Relaxed crystal structures

LiCdPO4 (Pna21), relaxed in r2SCAN:
{"group": "Pna2_1", "cell": {"a": 10.711, "b": 4.8, "c": 6.305}, "sites": [["Li", "4a", 0.0066, 0.0278, 0], ["Cd", "4a", 0.2166, 0.5489, 0.2638], ["P", "4a", 0.0874, 0.6083, 0.7682], ["O", "4a", 0.0462, 0.2705, 0.2658], ["O", "4a", 0.0917, 0.291, 0.7742], ["O", "4a", 0.1542, 0.7445, 0.9621], ["O", "4a", 0.1542, 0.7349, 0.5707]]}

CaMnSiO4 (Pnma), relaxed in r2SCAN:
{"group": "Pnma", "cell": {"a": 11.155, "b": 6.503, "c": 4.918}, "sites": [["Mn", "4a", 0, 0, 0], ["Ca", "4c", 0.2776, 0.25, 0.9806], ["Si", "4c", 0.087, 0.25, 0.4166], ["O", "4c", 0.0837, 0.25, 0.7465], ["O", "4c", 0.453, 0.25, 0.2289], ["O", "8d", 0.1533, 0.0489, 0.2826]]}

CaCoSiO4 (Pnma), relaxed in r2SCAN:
{"group": "Pnma", "cell": {"a": 11.112, "b": 6.383, "c": 4.816}, "sites": [["Co", "4a", 0, 0, 0], ["Ca", "4c", 0.2751, 0.25, 0.9777], ["Si", "4c", 0.0805, 0.25, 0.4135], ["O", "4c", 0.0771, 0.25, 0.7513], ["O", "4c", 0.4478, 0.25, 0.241], ["O", "8d", 0.1481, 0.0458, 0.2795]]}

SrMgSiO4 (Pnma), relaxed in r2SCAN:
{"group": "Pnma", "cell": {"a": 9.143, "b": 6.994, "c": 5.323}, "sites": [["Mg", "4a", 0, 0, 0], ["Sr", "4c", 0.3502, 0.25, 0.9742], ["Si", "4c", 0.1799, 0.25, 0.4569], ["O", "4c", 0.1115, 0.25, 0.7417], ["O", "4c", 0.36, 0.25, 0.4558], ["O", "8d", 0.1227, 0.0673, 0.2956]]}

CaMgZrO4 (Pmc21), relaxed in r2SCAN:
{"group": "Pmc2_1", "cell": {"a": 3.162, "b": 11.006, "c": 9.403}, "sites": [["Ca", "2a", 0, 0.4001, 0.756], ["Ca", "2b", 0.5, 0.094, 0.2484], ["Mg", "2a", 0, 0.8624, 0.4226], ["Mg", "2a", 0, 0.3672, 0.4288], ["Zr", "2b", 0.5, 0.6463, 0.5805], ["Zr", "2b", 0.5, 0.1429, 0.5721], ["O", "2a", 0, 0.9184, 0.2076], ["O", "2b", 0.5, 0.5775, 0.7872], ["O", "2a", 0, 0.2243, 0.1274], ["O", "2b", 0.5, 0.2721, 0.8798], ["O", "2a", 0, 0.5386, 0.5184], ["O", "2b", 0.5, 0.974, 0.4767], ["O", "2a", 0, 0.1774, 0.422], ["O", "2b", 0.5, 0.3282, 0.5821]]}

SrAlBO4 (P21/c), relaxed in r2SCAN:
{"group": "P2_1/n", "cell": {"a": 4.854, "b": 7.863, "c": 8.417, "beta": 92.2}, "sites": [["Sr", "4e", 0.7154, 0.498, 0.2273], ["Al", "4e", 0.2611, 0.2983, 0.4378], ["B", "4e", 0.2698, 0.1983, 0.1049], ["O", "4e", 0.2607, 0.0157, 0.0778], ["O", "4e", 0.4043, 0.2261, 0.2638], ["O", "4e", 0.4387, 0.2879, -0.0163], ["O", "4e", -0.0168, 0.2648, 0.0992]]}

SrAlBO4 (Pnma), relaxed in r2SCAN:
{"group": "Pnma", "cell": {"a": 6.106, "b": 5.793, "c": 8.732}, "sites": [["Al", "4a", 0, 0, 0], ["Sr", "4c", -0.0019, 0.25, 0.3541], ["B", "4c", 0.222, 0.75, 0.2517], ["O", "4c", 0.885, 0.25, 0.0897], ["O", "4c", 0.217, 0.25, 0.907], ["O", "8d", 0.1893, 0.9561, 0.1773]]}

CaAlO(BO3) (Pnma), relaxed in r2SCAN:
{"group": "Pnma", "cell": {"a": 5.796, "b": 5.699, "c": 8.655}, "sites": [["Ca", "4c", 0.0194, 0.25, 0.3397], ["Al", "4a", 0, 0, 0], ["B", "4c", 0.2086, 0.25, 0.7367], ["O", "4c", 0.1405, 0.25, 0.0849], ["O", "4c", 0.2697, 0.25, 0.5792], ["O", "8d", 0.1759, 0.0406, 0.8119]]}

SrAlBO4 (P212121), relaxed in r2SCAN:
{"group": "P2_12_12_1", "cell": {"a": 6.083, "b": 5.866, "c": 8.922}, "sites": [["Al", "4a", 0.0413, 0.0323, 0.2309], ["Sr", "4a", 1.0027, 0.2331, 0.601], ["B", "4a", 0.2001, 0.77, 0.4973], ["O", "4a", 0.8975, 0.2489, 0.3328], ["O", "4a", 0.2683, 0.2075, 0.1518], ["O", "4a", 0.1979, 0.9667, 0.4138], ["O", "4a", 0.1619, 0.5596, 0.4357]]}

SrMgSiO4 (P212121), relaxed in r2SCAN:
{"group": "P2_12_12_1", "cell": {"a": 9.159, "b": 7.039, "c": 5.36}, "sites": [["Mg", "4a", 0.0128, 0.0281, 0.2144], ["Sr", "4a", 0.3526, 0.2355, 0.2174], ["Si", "4a", 0.183, 0.2489, 0.6975], ["O", "4a", 0.115, 0.222, 0.9772], ["O", "4a", 0.3628, 0.2532, 0.7019], ["O", "4a", 0.135, 0.0749, 0.5142], ["O", "4a", 0.1167, 0.4378, 0.5651]]}
